Relaxed point defects in BeGeAsP (Cc)

Each is one defect in a periodic cell, named by the atoms that it adds and removes. Nearby atoms may have rearranged, and its site needn't be the most stable one. Unless it was free, the lattice is the bulk crystal's, which may come from another functional.

Cr in place of one Ge atom (As12Be12CrGe11P12, charge +2, atomic moments summing to 2 μB), relaxed in r2SCAN:
48
Lattice="3.7375 -7.4854 -5.3055 3.7471 -7.4854 5.305 -7.4846 -7.4854 0.0005" pbc="T T T"
P -3.566 -12.256 -4.03
As -0.05 -12.05 -3.981
P 0.15 -8.535 -3.977
As 3.671 -8.314 -3.975
Be -1.894 -12.24 -2.655
Ge -1.788 -8.381 -2.652
Ge -1.8 -15.848 -2.647
Ge 1.952 -12.117 -2.641
Be 1.843 -8.513 -2.65
Cr 2.08 -4.61 -2.645
As -1.911 -17.903 -1.353
As 1.823 -6.628 -1.371
As 1.845 -14.16 -1.337
P -1.718 -13.932 -1.321
As -1.929 -10.425 -1.328
P -5.484 -10.2 -1.324
P 2.044 -10.205 -1.305
P -1.724 -6.466 -1.326
Be -0.015 -21.473 -0.014
Ge 0.109 -17.819 -0.026
Be 3.743 -17.71 -0.011
Ge -3.679 -14.066 0.005
Ge 3.839 -14.067 0.022
Be -0.023 -13.965 0
Ge 0.082 -10.335 0.012
Be -3.776 -10.179 0.009
Be 3.724 -10.225 0.027
Ge -3.653 -6.58 0.002
Be -0.031 -6.492 -0.008
Ge 0.086 -2.844 0.004
As -0.04 -15.8 1.301
P 0.183 -12.271 1.312
As -3.774 -12.032 1.324
P -3.591 -8.504 1.336
P 3.898 -8.511 1.315
As -0.046 -8.31 1.315
P 0.156 -4.792 1.309
As 3.797 -12.064 1.369
Be -1.883 -15.976 2.632
Be 1.858 -12.231 2.658
Ge -1.768 -12.123 2.662
Be -1.888 -8.484 2.655
Ge 1.956 -8.394 2.653
Be 1.824 -4.76 2.662
As -1.912 -14.16 3.968
As 1.826 -10.422 3.966
P -1.684 -10.196 3.96
P 2.047 -6.475 3.967

Cr in place of one Ge atom (As12Be12CrGe11P12, atomic moments summing to 1.9 μB), relaxed in r2SCAN:
48
Lattice="3.7375 -7.4854 -5.3055 3.7471 -7.4854 5.305 -7.4846 -7.4854 0.0005" pbc="T T T"
P -3.582 -12.244 -4.016
As -0.053 -12.053 -3.985
P 0.15 -8.525 -3.98
As 3.671 -8.313 -3.98
Ge -1.784 -15.86 -2.654
Be -1.877 -12.246 -2.659
Ge 1.97 -12.125 -2.653
Ge -1.778 -8.384 -2.66
Be 1.864 -8.523 -2.645
Cr 2.055 -4.635 -2.646
As 1.817 -6.648 -1.37
As -1.935 -17.886 -1.347
As 1.827 -14.142 -1.332
P -1.723 -13.939 -1.319
As -1.925 -10.406 -1.341
P -5.488 -10.216 -1.339
P 2.028 -10.218 -1.294
P -1.732 -6.46 -1.327
Be -0.007 -21.477 -0.006
Ge 0.093 -17.807 -0.018
Be 3.739 -17.72 -0.003
Ge -3.661 -14.069 -0.007
Ge 3.843 -14.065 0.02
Be 0.01 -13.975 -0.004
Ge 0.094 -10.336 0.006
Be -3.744 -10.223 -0.003
Be 3.758 -10.232 0.022
Ge -3.653 -6.587 0.003
Be -0.016 -6.486 -0.011
Ge 0.089 -2.848 -0.005
As -0.056 -15.793 1.32
P 0.158 -12.26 1.326
As -3.8 -12.047 1.323
P -3.595 -8.511 1.324
P 3.888 -8.503 1.326
As -0.054 -8.309 1.316
P 0.153 -4.775 1.316
As 3.76 -12.061 1.389
Be -1.867 -15.976 2.637
Ge -1.773 -12.117 2.649
Be -1.869 -8.473 2.65
Be 1.88 -4.757 2.648
Be 1.869 -12.232 2.655
Ge 1.965 -8.378 2.652
As -1.924 -14.143 3.969
As 1.814 -10.404 3.965
P -1.71 -10.193 3.97
P 2.019 -6.458 3.984

Cr in place of one Ge atom (As12Be12CrGe11P12, charge -2, atomic moments summing to 3.2 μB), relaxed in r2SCAN:
48
Lattice="3.7375 -7.4854 -5.3055 3.7471 -7.4854 5.305 -7.4846 -7.4854 0.0005" pbc="T T T"
P -3.517 -12.288 -3.971
As -0.028 -12.044 -3.986
P 0.142 -8.515 -3.98
As 3.657 -8.311 -3.964
Be -1.831 -12.249 -2.671
Ge 2.003 -12.151 -2.674
Ge -1.78 -8.377 -2.653
Ge -1.79 -15.872 -2.643
Be 1.863 -8.556 -2.629
Cr 2.02 -4.607 -2.642
As 1.825 -14.162 -1.351
As 1.804 -6.71 -1.422
As -1.919 -17.895 -1.31
P -1.733 -13.948 -1.311
P 5.752 -13.933 -1.29
As -1.933 -10.406 -1.339
P 2.034 -10.245 -1.323
P -5.447 -10.124 -1.32
P -1.737 -6.45 -1.319
Be 0.03 -21.455 0.014
Ge 0.133 -17.871 0.028
Be 3.748 -17.708 -0.013
Ge -3.714 -14.101 -0.042
Be 0.007 -13.989 -0.012
Ge 0.101 -10.339 -0.01
Be 3.729 -10.264 0.039
Be -3.766 -10.194 0.005
Ge -3.663 -6.585 -0.003
Be 0.029 -6.496 -0.039
Ge 0.149 -2.811 -0.032
Ge 3.816 -14.019 0.055
As -0.051 -15.808 1.307
P 0.114 -12.26 1.324
As -3.833 -12.055 1.295
P -3.59 -8.497 1.343
P 3.895 -8.514 1.336
As -0.049 -8.31 1.314
P 0.18 -4.769 1.292
As 3.657 -12.047 1.403
Be 1.821 -12.23 2.636
Ge -1.811 -12.105 2.635
Be -1.862 -8.482 2.643
Be -1.857 -15.953 2.651
Ge 1.973 -8.365 2.663
Be 1.881 -4.753 2.657
As -1.922 -14.131 3.938
As 1.827 -10.393 3.97
P -1.716 -10.181 3.96

Cr in place of one Ge atom (As12Be12CrGe11P12, charge -4, atomic moments summing to 3.2 μB), relaxed in r2SCAN:
48
Lattice="3.7375 -7.4854 -5.3055 3.7471 -7.4854 5.305 -7.4846 -7.4854 0.0005" pbc="T T T"
P -3.498 -12.323 -4.071
As -0.063 -12.022 -3.983
P 0.148 -8.503 -3.982
As 3.632 -8.259 -3.959
Be -1.878 -12.267 -2.683
Ge 1.986 -12.127 -2.66
Cr 2.086 -4.538 -2.694
Ge -1.802 -15.873 -2.632
Be 1.849 -8.469 -2.609
Ge -1.79 -8.387 -2.641
As 1.803 -14.167 -1.36
As 1.79 -6.625 -1.372
As -1.932 -17.92 -1.313
P -1.746 -13.928 -1.301
P 5.759 -13.932 -1.302
As -1.97 -10.446 -1.344
P -5.448 -10.151 -1.251
P 2.023 -10.182 -1.336
P -1.723 -6.437 -1.311
Be 0.051 -21.482 -0.044
Ge 0.155 -17.889 -0.001
Be 3.753 -17.694 -0.008
Ge -3.73 -14.112 -0.011
Be -0.005 -13.997 -0.011
Ge 3.811 -14 0.049
Ge 0.09 -10.343 -0.009
Be 3.702 -10.266 0.023
Be -3.767 -10.203 0.039
Ge -3.66 -6.588 0.005
Be 0.029 -6.495 -0.019
Ge 0.15 -2.8 0.019
As -0.06 -15.822 1.291
P 0.141 -12.284 1.319
As -3.824 -12.049 1.317
P 3.909 -8.56 1.346
As -0.074 -8.301 1.302
P 0.173 -4.783 1.314
As 3.676 -12.02 1.378
P -3.58 -8.508 1.35
Be 1.854 -12.238 2.633
Be -1.855 -8.473 2.634
Be -1.841 -16.041 2.653
Ge -1.781 -12.112 2.651
Ge 1.967 -8.392 2.664
Be 1.881 -4.76 2.66
As -1.898 -14.189 3.898
P -1.677 -10.147 3.941
As 1.826 -10.422 3.982

Cr in place of one Ge atom (As12Be12CrGe11P12, charge -3, atomic moments summing to 3.6 μB), relaxed in r2SCAN:
48
Lattice="3.7375 -7.4854 -5.3055 3.7471 -7.4854 5.305 -7.4846 -7.4854 0.0005" pbc="T T T"
P -3.505 -12.306 -4.059
As -0.054 -12.04 -3.985
P 0.143 -8.496 -3.979
As 3.637 -8.282 -3.956
Be -1.876 -12.26 -2.68
Ge 1.988 -12.136 -2.668
Ge -1.789 -8.381 -2.653
Cr 2.08 -4.549 -2.678
Ge -1.803 -15.868 -2.642
Be 1.848 -8.486 -2.608
As 1.814 -14.158 -1.353
As 1.789 -6.642 -1.372
As -1.924 -17.894 -1.312
P -1.754 -13.944 -1.303
P 5.754 -13.942 -1.302
As -1.955 -10.419 -1.337
P 2.019 -10.207 -1.339
P -5.445 -10.138 -1.265
P -1.729 -6.453 -1.313
Be 0.05 -21.477 -0.032
Ge 0.148 -17.888 -0.001
Be 3.751 -17.698 -0.008
Ge -3.735 -14.116 -0.021
Be -0.004 -13.998 -0.011
Ge 3.812 -14.001 0.046
Ge 0.094 -10.345 -0.016
Be 3.708 -10.271 0.026
Be -3.769 -10.197 0.035
Ge -3.663 -6.588 -0.004
Be 0.031 -6.512 -0.014
Ge 0.161 -2.801 0.004
As -0.058 -15.831 1.295
P 0.136 -12.269 1.321
As -3.824 -12.061 1.309
P 3.904 -8.545 1.347
As -0.06 -8.325 1.317
P 0.169 -4.775 1.307
As 3.682 -12.031 1.378
P -3.589 -8.491 1.356
Be 1.857 -12.237 2.632
Ge -1.79 -12.104 2.639
Be -1.858 -8.474 2.643
Be -1.847 -16.018 2.656
Ge 1.974 -8.386 2.664
Be 1.879 -4.755 2.658
As -1.898 -14.165 3.904
P -1.693 -10.163 3.945
As 1.836 -10.406 3.989

Cr in place of one Ge atom (As12Be12CrGe11P12, charge -1, atomic moments summing to 2.6 μB), loosely relaxed in r2SCAN:
48
Lattice="3.7375 -7.4854 -5.3055 3.7471 -7.4854 5.305 -7.4846 -7.4854 0.0005" pbc="T T T"
P -3.618 -12.248 -3.983
As -0.061 -12.056 -3.987
P 0.144 -8.537 -3.986
As 3.662 -8.316 -3.974
Ge -1.79 -15.861 -2.652
Be -1.891 -12.24 -2.676
Ge 1.975 -12.149 -2.664
Ge -1.78 -8.382 -2.661
Be 1.862 -8.57 -2.641
Cr 2.009 -4.597 -2.557
As 1.794 -6.716 -1.423
As -1.92 -17.887 -1.333
As 1.813 -14.164 -1.346
P -1.74 -13.937 -1.32
As -1.928 -10.404 -1.336
P 2.044 -10.254 -1.3
P -5.425 -10.099 -1.308
P -1.733 -6.458 -1.322
Be -0.007 -21.451 0.016
Ge 0.112 -17.833 0.005
Be 3.75 -17.729 -0.015
Ge -3.701 -14.086 -0.035
Ge 3.822 -14.071 0.016
Be 0.001 -13.969 -0.012
Ge 0.104 -10.337 -0.005
Be 3.764 -10.265 0.037
Be -3.738 -10.193 0.02
Ge -3.659 -6.592 -0.002
Be 0.009 -6.496 -0.026
Ge 0.143 -2.828 -0.022
As -0.052 -15.788 1.306
P 0.154 -12.253 1.328
As -3.815 -12.054 1.309
P -3.586 -8.497 1.345
P 3.892 -8.508 1.326
As -0.05 -8.31 1.315
P 0.16 -4.772 1.3
As 3.751 -12.104 1.374
Be -1.857 -15.924 2.644
Be 1.881 -12.24 2.636
Ge -1.784 -12.1 2.641
Be -1.862 -8.479 2.646
Be 1.876 -4.756 2.649
Ge 1.973 -8.378 2.653
As -1.933 -14.106 3.963
As 1.839 -10.407 3.965
P -1.712 -10.179 3.966
P 2.012 -6.459 3.993

Cr in place of one Ge atom (As12Be12CrGe11P12, charge +1, atomic moments summing to 1.3 μB), relaxed in r2SCAN:
48
Lattice="3.7375 -7.4854 -5.3055 3.7471 -7.4854 5.305 -7.4846 -7.4854 0.0005" pbc="T T T"
P -3.579 -12.254 -4.012
As -0.056 -12.051 -3.982
P 0.145 -8.528 -3.98
As 3.668 -8.314 -3.976
Ge -1.793 -15.851 -2.654
Be -1.883 -12.247 -2.652
Be 1.851 -8.521 -2.653
Ge -1.784 -8.384 -2.657
Ge 1.957 -12.122 -2.647
Cr 2.065 -4.618 -2.645
As 1.828 -6.625 -1.378
As -1.919 -17.893 -1.349
As 1.834 -14.151 -1.337
P -1.721 -13.936 -1.317
As -1.926 -10.414 -1.332
P -5.488 -10.214 -1.331
P 2.035 -10.208 -1.3
P -1.728 -6.463 -1.327
Be -0.011 -21.478 -0.008
Ge 0.103 -17.82 -0.017
Be 3.743 -17.72 -0.008
Ge -3.669 -14.067 0.001
Ge 3.84 -14.068 0.017
Be -0.004 -13.974 -0.001
Ge 0.088 -10.336 0.009
Be -3.759 -10.199 0.004
Be 3.74 -10.226 0.02
Ge -3.653 -6.582 -0.001
Be -0.023 -6.492 -0.011
Ge 0.087 -2.845 -0.001
As -0.049 -15.797 1.309
P 0.171 -12.264 1.32
As -3.789 -12.036 1.327
P -3.592 -8.503 1.331
P 3.893 -8.506 1.319
As -0.048 -8.308 1.314
P 0.153 -4.783 1.31
As 3.79 -12.063 1.378
Be -1.87 -15.978 2.63
Be -1.874 -8.482 2.65
Be 1.861 -12.23 2.659
Ge -1.772 -12.122 2.657
Ge 1.962 -8.387 2.651
Be 1.849 -4.761 2.655
As -1.92 -14.151 3.971
As 1.819 -10.41 3.965
P -1.699 -10.196 3.967
P 2.033 -6.467 3.976
